Relaxed structures: amorphous Al51Si49 oxynitride with 13% N

A learned potential made each cell by melting and quenching, and DFT then relaxed it at 0 K.

A cell of the glass, with its volume free (Al20N8O56Si19), relaxed in r2SCAN+rVV10:
103
Lattice="10.7524 0 0 0 10.7524 0 0 0 10.7524" pbc="T T T"
O 2.167 0.539 0.084
O 3.338 8.785 0.074
N 3.558 6.29 0.218
Al 6.661 9.231 0.181
O 8.027 6.151 0.286
Al 3.715 10.521 0.377
O 6.291 1.703 0.598
Al 7.924 2.332 0.676
Si 3.301 4.734 0.741
O 10.685 10.356 0.779
O 4.49 3.714 1.045
Al 9.806 8.758 0.96
O 5.422 10.081 1.036
O 10.161 4.903 1.084
Al 0.842 3.992 1.35
Al 2.916 7.576 1.347
O 8.092 9.289 1.265
O 7.652 3.877 1.531
Si 8.653 5.233 1.473
O 5.926 5.847 1.563
O 8.826 1.241 1.671
O 1.26 7.324 1.66
Al 5.578 0.847 1.949
O 0.478 2.486 1.927
O 3.786 0.719 2.02
Al 10.609 0.945 2.169
Al 5.793 4.049 2.206
O 2.369 4.628 2.171
Al 8.316 10.512 2.526
O 9.921 8.159 2.62
N 3.85 7.842 2.859
O 5.912 2.385 3.027
O 8.579 5.855 2.964
Al 5.169 6.594 3.053
Si 0.551 7.505 3.079
O 6.81 0.196 3.268
O 1.331 0.477 3.256
Si 2.924 0.839 3.408
O 9.761 10.632 3.503
Al 3.222 4.013 3.74
N 4.912 4.839 3.761
O 3.167 2.293 3.96
O 1.4 8.685 3.962
O 0.565 6.276 4.101
O 6.485 6.986 4.169
Si 3.169 8.647 4.164
Si 6.585 1.535 4.254
O 3.388 10.275 4.295
Si 7.978 6.374 4.363
Al 0.453 10.191 4.414
O 7.808 2.209 5.007
O 2.312 4.587 5.061
O 5.477 0.996 5.254
O 7.611 5.013 5.259
O 8.864 7.328 5.291
Al 5.735 5.152 5.418
Si 1.122 5.537 5.447
O 3.458 7.853 5.488
O 10.564 4.71 5.991
O 0.455 10.336 6.112
Al 7.671 3.469 6.193
O 5.328 9.338 6.549
Si 5.238 0.152 6.595
O 5.993 3.796 6.659
O 1.568 6.49 6.687
O 5.293 6.156 6.779
Al 4.581 7.79 6.806
Al 8.816 7.543 6.997
O 3.874 0.782 7.195
O 8.971 3.356 7.459
Si 10.056 4.661 7.531
O 6.523 0.598 7.604
O 7.684 8.71 7.6
Si 10.605 10.071 7.574
O 10.316 8.412 7.654
N 9.186 0.237 7.854
Al 5.09 4.544 8.13
N 9.439 6.133 8.076
Si 2.441 6.406 8.086
Si 7.698 10.223 8.114
N 3.146 4.833 8.285
N 3.63 7.585 8.365
O 0.455 4.023 8.49
Si 3.843 1.592 8.585
Al 9.318 1.906 8.668
O 2.389 2.248 8.709
O 5.053 2.694 8.777
O 0.855 10.239 8.84
Si 2.002 3.802 8.947
Si 10.465 7.227 8.93
O 1.21 6.689 9.169
Al 6.23 1.386 9.573
O 7.906 2.25 9.647
O 5.984 5.134 9.555
O 4.494 0.552 9.684
O 7.153 10.379 9.668
O 10.598 1.68 9.842
Si 4.178 7.571 9.957
Si 0.728 0.365 10.216
O 9.911 7.985 10.204
N 5.867 7.73 10.288
O 1.993 4.023 10.626
Si 6.414 6.178 10.703

A cell of the glass, with its volume free (Al20N8O56Si19), relaxed in r2SCAN+rVV10:
103
Lattice="10.872 0 0 0 10.872 0 0 0 10.872" pbc="T T T"
O 7.538 6.724 0.03
O 4.463 4.618 0.551
O 9.758 4.15 0.96
Si 10.331 5.581 1.195
O 3.007 0.496 1.295
Al 10.018 2.466 1.345
Si 1.921 6.814 1.45
N 0.815 8.147 1.377
O 5.5 7.497 1.469
Al 2.167 2.177 1.563
O 1.011 5.451 1.657
Al 7.633 6.924 1.787
O 8.542 2.15 2.137
O 5.879 2.894 2.185
Al 4.605 4.068 2.175
O 9.406 6.587 2.244
N 0.571 1.698 2.273
O 7.382 8.725 2.26
O 9.764 10.412 2.292
O 3.135 3.115 2.683
O 7.137 5.659 2.844
Si 5.725 8.464 2.762
Si 7.157 2.266 2.887
Al 8.151 10.223 2.908
Al 3.242 10.58 2.889
Si 0.108 0.289 3.046
N 2.57 7.295 2.959
Si 1.143 8.37 3.022
N 4.795 9.749 3.131
O 6.86 0.629 3.153
O 1.502 10.032 3.167
N 4.522 5.393 3.445
Si 9.723 6.637 3.935
O 3.726 0.951 4.047
Si 6.022 5.955 3.98
O 5.958 7.581 4.111
Al 5.409 0.269 4.204
O 10.13 5.11 4.202
Si 3.213 6.179 4.167
N 0.072 7.788 4.183
O 7.241 2.903 4.389
Al 3.262 2.626 4.457
O 8.286 9.716 4.535
O 10.628 0.341 4.622
O 2.112 5.069 4.655
O 8.592 7.149 5
O 4.709 3.138 5.226
Al 0.551 4.93 5.312
Si 6.21 3.614 5.434
O 6.412 5.222 5.383
O 3.628 7.027 5.488
O 1.933 2.472 5.592
Si 8.316 8.632 5.683
O 6 0.423 5.839
Al 0.323 7.994 6.016
Si 9.971 0.111 6.08
O 1.818 8.789 6.106
O 8.601 0.838 6.309
O 0.117 6.221 6.623
Si 3.193 8.121 6.626
N 9.83 9.214 6.605
O 0.048 3.77 6.663
O 7.071 8.673 6.651
Si 0.974 2.326 6.837
O 6.743 3.119 6.902
O 4.292 9.253 6.875
Al 5.857 9.869 6.899
O 0.193 0.932 7.015
Al 7.186 1.355 7.124
Si 10.533 5.056 7.808
O 2.888 7.377 8.019
O 6.364 0.129 8.224
O 1.503 2.506 8.382
Al 7.583 3.817 8.388
N 8.967 5.036 8.389
Si 9.735 9.079 8.414
O 8.07 2.144 8.632
O 8.702 7.91 8.744
O 0.817 5.002 8.909
O 3.681 4.389 8.969
O 0.303 8.575 9.002
O 9.381 10.52 8.962
Al 2.097 3.936 9.38
O 6.344 4.471 9.411
Al 8.707 6.417 9.578
Al 3.368 7.574 9.621
Al 8.71 1.001 9.783
Al 0.92 1.578 9.841
O 4.868 6.612 9.8
Si 6.121 10.715 9.845
O 1.89 0.185 9.87
Si 4.882 4.901 9.902
O 6.101 9.12 9.927
O 4.636 0.45 10.162
O 10.164 1.711 10.543
Al 0.549 7.8 10.499
O 3.387 9.047 10.576
Si 3.234 10.649 10.633
O 7.31 0.498 10.703
O 10.176 6.491 10.682
O 2.182 6.745 10.671
Al 6.012 7.616 10.671
O 1.825 2.849 10.815

A cell of the glass, with its volume free (Al19N9O53Si19), relaxed in r2SCAN+rVV10:
100
Lattice="10.5905 0 0 0 10.5905 0 0 0 10.5905" pbc="T T T"
Al 5.904 1.674 0.115
O 9.399 1.515 0.411
O 6.543 3.229 0.423
O 7.695 5.536 0.375
Si 10.11 3.027 0.474
O 10.023 6.121 0.451
Al 1.067 6.695 0.453
Si 6.151 4.777 0.62
O 3.917 7.474 0.875
O 6.698 8.787 1.038
Si 3.635 0.117 1.225
O 0.939 2.775 1.154
Si 0.514 9.061 1.215
O 5.303 0.383 1.344
O 0.669 0.047 1.432
O 3.218 1.638 1.516
Si 8.946 5.462 1.47
O 9.274 3.877 1.604
Al 9.482 0.349 1.988
N 5.588 5.101 2.144
N 1.326 7.777 2.061
Si 2.169 2.673 2.176
Si 3.065 7.935 2.176
O 9.705 8.981 2.171
Si 6.463 9.911 2.183
O 7.746 0.281 2.289
O 2.685 4.155 2.391
O 3.319 9.559 2.359
O 8.793 6.218 2.827
Al 3.933 5.176 2.928
O 9.838 1.479 3.345
O 7.034 3.05 3.291
N 3.475 6.898 3.446
O 5.82 9.359 3.542
Si 6.201 4.38 3.581
O 1.899 1.985 3.679
Al 10.494 8.214 3.727
Al 8.52 2.534 3.977
Al 0.616 0.923 4.315
O 4.664 4.213 4.315
O 9.318 4.09 4.44
Al 8.384 5.983 4.511
O 0.408 9.784 4.506
O 4.253 0.717 4.702
N 6.733 5.402 4.835
Al 4.676 9.672 4.831
Si 2.718 7.218 4.893
O 9.218 7.608 4.876
O 1.124 7.514 5.011
Al 3.079 1.821 5.232
O 1.042 4.952 5.333
O 3.068 8.804 5.391
O 8.322 1.763 5.481
Si 10.178 4.416 5.75
Al 5.193 5.148 5.818
O 1.531 0.911 5.895
O 2.937 3.403 5.912
Al 1.273 9.249 6.045
N 3.353 6.123 6.085
O 9.316 5.712 6.26
O 5.283 8.669 6.311
Si 2.282 4.755 6.385
O 7.424 10.169 6.539
Si 9.282 7.342 6.615
Si 7.778 1.145 6.815
O 7.725 7.658 6.828
O 10.281 3.318 6.9
O 10.39 8.528 7.098
Si 6.722 8.86 7.111
O 3.718 1.449 7.194
Al 4.262 7.416 7.244
O 6.363 1.763 7.299
O 5.574 6.222 7.315
O 5.065 3.904 7.496
Al 2.086 0.961 7.615
O 1.921 9.796 7.776
Si 4.957 2.235 7.891
O 1.649 4.612 7.893
O 8.898 1.233 7.973
Si 0.53 3.438 8.324
Si 5.884 5.076 8.433
O 7.433 4.755 8.507
O 9.428 6.811 8.496
O 1.231 2.025 8.638
O 6.301 8.787 8.655
N 3.475 7.581 8.824
Al 10.074 8.394 8.934
Al 2.467 9.009 9.311
Al 8.858 5.329 9.358
O 4.765 2.039 9.454
Al 8.724 0.737 9.574
N 10.052 3.859 9.576
O 8.891 9.51 9.634
N 5.157 5.455 9.936
O 7.044 0.54 10.015
Si 3.756 6.512 10.114
Al 7.098 9.339 10.06
N 0.835 8.424 10.18
O 3.198 10.184 10.37
O 2.374 5.731 10.508

A cell of the glass, with its volume free (Al20N8O56Si19), relaxed in r2SCAN+rVV10:
103
Lattice="10.5326 0 0 0 10.5326 0 0 0 10.5326" pbc="T T T"
O 0.463 1.125 0.057
O 2.897 7.221 0.435
O 7.972 8.524 0.372
Al 8.233 3.893 0.617
O 5.326 4.261 0.795
Si 6.039 5.829 0.759
O 10.241 7.396 0.793
O 4.326 9.212 0.824
O 2.293 4.709 0.993
O 7.656 5.704 1.049
O 1.803 9.692 1.167
Si 0.706 0.304 1.409
O 7.229 2.489 1.354
Al 8.149 9.815 1.597
Al 8.708 7.143 1.658
O 6.591 10.512 1.693
O 5.421 6.805 1.813
Al 3.974 7.712 1.947
Si 5.056 10.204 1.897
O 9.731 10.479 1.915
O 4.376 1.192 1.954
Al 5.4 2.808 1.961
O 8.881 3.755 2.382
O 1.287 1.408 2.565
Al 2.607 4.699 2.665
O 8.042 8.467 2.787
Si 7.809 2.643 2.972
O 2.971 6.52 2.998
O 9.411 6.344 3.125
O 4.686 9.159 3.143
Al 3.059 1.668 3.186
N 3.827 3.441 3.16
Al 10.012 4.714 3.205
O 1.093 4.109 3.325
N 6.309 2.957 3.575
Al 0.049 1.403 3.973
N 8.762 1.779 4.08
Si 5.094 3.844 4.315
Si 7.829 8.744 4.409
O 3.226 0.591 4.508
O 5.602 5.357 4.511
Si 2.53 6.89 4.549
O 1.037 7.647 4.474
O 0.588 10.379 4.47
O 7.205 10.236 4.572
Al 9.666 6.583 4.931
O 6.487 7.88 4.853
Al 4.932 8.962 4.93
O 9.937 4.777 4.985
O 3.569 7.904 5.174
N 9.289 8.412 5.168
Si 0.34 8.99 5.185
O 1.082 2.196 5.256
Al 1.008 3.964 5.266
N 2.197 5.442 5.345
Si 7.891 0.98 5.371
Al 2.096 0.708 5.85
O 4.668 3.274 5.775
Al 6.304 6.322 5.773
O 6.667 1.623 6.246
O 8.097 6.378 6.24
O 9.018 0.458 6.38
O 1.395 9.37 6.457
O 5.225 9.577 6.5
O 0.054 6.648 6.708
Si 1.539 5.783 6.842
Si 5.758 2.834 6.869
O 6.953 3.977 7.066
O 5.305 6.391 7.128
O 3.221 0.992 7.154
O 0.966 4.335 7.252
Si 9.114 6.503 7.495
O 2.479 6.824 7.602
Al 2.256 8.565 7.76
Al 9.475 0.845 8
O 0.697 0.9 8.059
O 9.142 5.008 8.145
Si 5.292 9.4 8.079
O 9.058 2.545 8.202
Si 8.046 3.77 8.25
N 4.908 2.806 8.369
Si 4.06 1.326 8.476
Al 4.338 6.737 8.462
O 6.68 8.636 8.533
N 3.868 8.603 8.693
O 5.299 0.314 8.802
N 9.231 7.595 8.771
Al 0.197 4.134 9.008
O 8.715 10.287 9.13
O 1.577 3.122 9.33
O 3.553 5.255 9.266
O 1.252 8.561 9.302
Si 8.096 8.823 9.287
Si 1.417 1.55 9.362
Al 5.243 4.252 9.456
O 0.956 5.956 9.541
O 7.162 3.894 9.604
O 2.935 0.917 9.66
O 5.724 6.107 9.716
Si 0.117 7.44 9.796
O 9.752 4.03 10.426
Si 2.441 5.738 10.363
Al 2.824 9.032 10.362

A cell of the glass, with its volume free (Al20N8O56Si19), relaxed in r2SCAN+rVV10:
103
Lattice="11.1285 0 0 0 11.1285 0 0 0 11.1285" pbc="T T T"
Si 10.726 1.117 0.187
O 5.384 9.328 0.151
O 4.773 6.344 0.294
O 8.215 3.064 0.683
N 0.483 4.838 0.804
Al 6.289 6.558 0.967
O 7.564 9.719 1.05
Al 10.029 5.722 1.065
O 4.781 3.457 1.294
O 9.439 7.32 1.292
O 2.916 0.502 1.489
O 10.833 1.842 1.598
O 7.238 5.356 1.653
Si 5.995 9.46 1.656
Al 0.035 3.523 2.036
Si 7.932 3.971 2.002
Al 8.324 8.358 2.05
O 6.464 7.922 2.179
O 9.527 4.441 2.3
O 5.177 10.34 2.671
Si 5.187 3.289 2.845
Al 3.847 0.383 2.946
N 6.954 3.081 3.061
O 8.499 0.84 3.437
O 1.038 3.597 3.406
N 4.353 1.992 3.565
O 4.859 4.713 3.59
O 8.678 9.036 3.629
O 0.116 10.739 3.555
Al 9.52 10.663 3.817
Si 7.832 2.12 4.152
O 2.848 10.586 4.424
O 9.069 3.079 4.688
Si 1.164 10.288 4.672
Si 1.188 4.369 4.784
O 0.709 5.898 4.78
Al 4.152 5.477 4.936
Al 3.487 2.585 5.025
O 1.084 8.754 5.018
O 2.82 4.256 5.192
O 7.025 1.675 5.479
O 2.046 1.783 5.471
O 3.109 6.804 5.54
Al 8.507 8.771 5.455
O 9.327 10.339 5.576
Al 1.399 7.201 5.662
O 0.279 3.633 5.916
O 9.193 7.251 5.943
Al 3.766 10.274 6.034
Si 9.845 3.384 6.058
O 5.389 6.08 6.061
O 0.606 11.072 6.139
O 4.533 2.307 6.363
O 5.486 10.947 6.35
Si 5.844 1.45 6.541
O 7.208 8.948 6.575
Al 10.072 0.177 6.792
Si 1.772 1.011 6.827
O 9.268 4.7 6.815
O 9.673 1.983 6.932
N 4.404 8.837 6.882
Al 4.136 7.102 6.974
Si 9.052 6.242 7.16
Si 5.882 9.505 7.235
O 2.907 11.114 7.242
O 6.397 3.931 7.409
O 1.192 7.319 7.409
Al 6.049 5.571 7.622
O 6.323 1.455 8.089
O 1.084 1.714 8.053
O 7.675 6.33 8.103
N 4.65 6.273 8.535
O 9.971 6.796 8.472
N 9.511 11.084 8.47
Al 9.26 1.735 8.692
Si 6.46 2.987 8.707
Si 0.372 7.514 8.747
O 5.965 9.577 8.927
N 8.068 3.001 9.179
O 0.054 9.041 9.199
O 0.97 4.215 9.261
Al 1.076 2.521 9.565
Si 9.893 9.959 9.625
Al 8.523 6.805 9.718
O 5.343 3.414 9.763
O 8.697 8.806 9.767
Al 4.27 9.524 9.869
Si 3.976 6.564 10.036
O 3.344 8.064 9.962
O 0.865 6.731 10.061
O 3.544 11.05 10.096
N 10.311 2.37 10.167
Al 7.025 9.053 10.393
Si 8.966 3.524 10.456
Si 1.256 5.199 10.492
O 2.958 5.206 10.476
O 2.77 2.462 10.593
O 9.144 5.231 10.575
O 1.097 0.8 10.663
O 7.113 7.268 10.68
Al 4.074 3.697 10.887
Si 2.706 0.846 11.082
O 10.009 10.778 11.081
